Relaxed crystal structures

LaPdAu (Cmcm), relaxed in r2SCAN:
{"group": "Cmcm", "cell": {"a": 3.866, "b": 17.581, "c": 4.065}, "sites": [["La", "4c", 0, 0.1134, 0.25], ["Pd", "4c", 0, 0.4491, 0.25], ["Au", "4c", 0, 0.2907, 0.25]]}

BaAu3Sb (Cmcm), relaxed in r2SCAN:
{"group": "Cmcm", "cell": {"a": 6.699, "b": 10.787, "c": 7.084}, "sites": [["Ba", "4c", 0, 0.2476, 0.25], ["Au", "4c", 0, 0.656, 0.25], ["Au", "8e", 0.2913, 0, 0], ["Sb", "4c", 0, 0.9008, 0.25]]}

BaAu3Sb (P4/nmm), relaxed in r2SCAN:
{"group": "P4/nmm", "origin": 2, "cell": {"a": 6.632, "c": 5.817}, "sites": [["Ba", "2a", 0.75, 0.25, 0], ["Au", "4e", 0, 0, 0.5], ["Au", "2c", 0.25, 0.25, 0.2091], ["Sb", "2c", 0.25, 0.25, 0.7448]]}

Sc3Au5 (P4/mmm), relaxed in r2SCAN:
{"group": "P4/mmm", "cell": {"a": 3.523, "c": 11.988}, "sites": [["Sc", "1a", 0, 0, 0], ["Sc", "2h", 0.5, 0.5, 0.3631], ["Au", "1b", 0, 0, 0.5], ["Au", "2g", 0, 0, 0.2493], ["Au", "2h", 0.5, 0.5, 0.1198]]}

Au2ZnGa2 (P-3m1), relaxed in r2SCAN:
{"group": "P-3m1", "cell": {"a": 4.413, "c": 5.285}, "sites": [["Zn", "1a", 0, 0, 0], ["Au", "2d", "1/3", "2/3", 0.1805], ["Ga", "2d", "1/3", "2/3", 0.6622]]}

Rb2NaAu7 (Cmmm), relaxed in r2SCAN:
{"group": "Cmmm", "cell": {"a": 5.445, "b": 13.325, "c": 7.328}, "sites": [["Rb", "4i", 0, 0.3389, 0], ["Na", "2c", 0.5, 0, 0.5], ["Au", "2a", 0, 0, 0], ["Au", "4f", 0.25, 0.25, 0.5], ["Au", "8n", 0, 0.1041, 0.3087]]}

La2AgAuCd (Cmmm), relaxed in r2SCAN:
{"group": "Cmmm", "cell": {"a": 11.626, "b": 11.542, "c": 4.022}, "sites": [["La", "4g", 0.3198, 0, 0], ["La", "4i", 0, 0.1709, 0], ["Au", "4h", 0.1257, 0, 0.5], ["Ag", "4j", 0, 0.3763, 0.5], ["Cd", "4f", 0.25, 0.25, 0.5]]}
